Relaxed structures: Im-3m Mo(110) on Pnma YScO3(001)

6 cells of Mo(110) on 1 of YScO3(001), with [1-1-1] along [100]; the film is strained by +4.8% and +2.3% in the plane and −2.8% along its normal. The learned potential PET-MAD placed the film on the substrate, for up to three pairs of terminations. DFT then relaxed up to 6 Å on each side of the interface, with the rest of the substrate held and the rest of the film rigid, and the same atoms of each slab alone.

The interface (Mo36O42Sc14Y14), relaxed in r2SCAN+rVV10:
106
Lattice="5.7148 0 0 0 7.8883 0 0 0 44.8" pbc="T T F"
O 2.092 0.181 7.24
O 2.09 3.762 7.237
O 0.326 5.915 7.506
Y 3.076 1.974 7.977
Sc 0.224 3.983 8.021
Y 2.609 5.918 8.009
Sc 0.224 7.848 8.027
O 5.346 1.972 8.273
O 4.062 4.486 9.094
O 4.067 7.343 9.096
O 1.082 4.363 9.784
O 1.086 7.458 9.784
O 2.532 1.971 10.052
Y 5.357 5.912 10.562
Sc 2.9 3.961 10.729
Sc 2.902 7.87 10.729
Y 0.382 1.973 10.839
O 3.196 5.916 11.43
O 4.611 0.572 11.768
O 4.612 3.376 11.768
O 1.756 0.532 12.401
O 1.756 3.413 12.401
O 0.326 5.916 12.724
Y 3.221 1.972 13.324
Sc 0 0 13.426
Sc 0 3.944 13.426
Y 2.494 5.916 13.529
O 5.389 1.972 14.128
O 3.959 4.476 14.452
O 3.959 7.357 14.452
O 1.102 4.476 15.109
O 1.102 7.357 15.109
O 2.531 1.972 15.433
Y 5.351 5.916 16.032
Sc 2.857 0 16.135
Sc 2.857 3.944 16.135
Y 0.364 1.972 16.237
O 3.183 5.916 16.837
O 4.613 0.532 17.16
O 4.613 3.413 17.16
O 1.756 0.532 17.818
O 1.756 3.413 17.818
O 0.326 5.916 18.141
Y 3.221 1.972 18.741
Sc 0 0 18.843
Sc 0 3.944 18.843
Y 2.494 5.916 18.946
O 5.389 1.972 19.545
O 3.959 4.476 19.868
O 3.959 7.357 19.868
O 1.102 4.484 20.505
O 1.098 7.36 20.517
O 2.522 1.965 20.848
Y 5.343 5.917 21.407
Sc 2.847 0.008 21.542
Sc 2.836 3.923 21.533
Y 0.338 1.958 21.689
O 3.179 5.911 22.169
O 4.584 0.518 22.633
O 4.56 3.378 22.615
O 1.691 0.518 23.212
O 1.665 3.412 23.192
O 0.3 5.896 23.535
Y 3.172 1.98 24.145
Sc 5.645 3.989 24.289
Y 2.521 5.874 24.265
Sc 5.713 7.826 24.296
O 5.345 1.954 25.098
O 3.74 4.244 25.175
O 3.778 7.534 25.295
Mo 2.242 0.239 26.856
Mo 4.992 0.532 26.913
Mo 0.456 2.958 26.929
Mo 4.155 5.648 26.867
Mo 2.964 3.189 26.962
Mo 1.115 5.74 26.998
Mo 1.228 1.72 29.023
Mo 4.069 1.765 28.979
Mo 2.196 4.412 29.037
Mo 5.029 4.355 29.004
Mo 0.243 7.028 29.009
Mo 3.14 7.025 28.998
Mo 2.184 0.426 31.176
Mo 5.027 0.449 31.178
Mo 0.286 3.059 31.164
Mo 3.127 3.079 31.188
Mo 1.225 5.712 31.193
Mo 4.099 5.69 31.183
Mo 1.227 1.757 33.327
Mo 4.085 1.757 33.327
Mo 2.18 4.386 33.327
Mo 5.037 4.386 33.327
Mo 0.275 7.015 33.327
Mo 3.132 7.015 33.327
Mo 2.184 0.441 35.518
Mo 5.041 0.441 35.518
Mo 0.279 3.07 35.518
Mo 3.136 3.07 35.518
Mo 1.231 5.7 35.518
Mo 4.089 5.7 35.518
Mo 1.231 1.756 37.542
Mo 4.088 1.756 37.542
Mo 2.183 4.385 37.542
Mo 5.041 4.385 37.542
Mo 0.278 7.015 37.542
Mo 3.136 7.015 37.542

The strained slab of Im-3m Mo(110) alone (Mo36), relaxed in r2SCAN+rVV10:
36
Lattice="5.7148 0 0 0 7.8883 0 0 0 24" pbc="T T F"
Mo 2.202 0.403 6.719
Mo 5.06 0.403 6.719
Mo 0.297 3.033 6.719
Mo 3.155 3.033 6.719
Mo 1.25 5.662 6.719
Mo 4.107 5.662 6.719
Mo 1.249 1.718 8.725
Mo 4.107 1.718 8.725
Mo 2.202 4.347 8.725
Mo 5.059 4.347 8.725
Mo 0.297 6.977 8.725
Mo 3.154 6.977 8.725
Mo 2.202 0.404 10.916
Mo 5.059 0.404 10.916
Mo 0.297 3.033 10.916
Mo 3.154 3.033 10.916
Mo 1.249 5.662 10.916
Mo 4.106 5.662 10.916
Mo 1.248 1.719 13.065
Mo 4.105 1.719 13.065
Mo 2.2 4.348 13.065
Mo 5.058 4.348 13.065
Mo 0.295 6.978 13.065
Mo 3.153 6.978 13.065
Mo 2.205 0.403 15.256
Mo 5.062 0.403 15.256
Mo 0.3 3.033 15.256
Mo 3.157 3.033 15.256
Mo 1.252 5.662 15.256
Mo 4.109 5.662 15.256
Mo 1.251 1.718 17.28
Mo 4.109 1.718 17.28
Mo 2.204 4.348 17.28
Mo 5.061 4.348 17.28
Mo 0.299 6.977 17.28
Mo 3.156 6.977 17.28
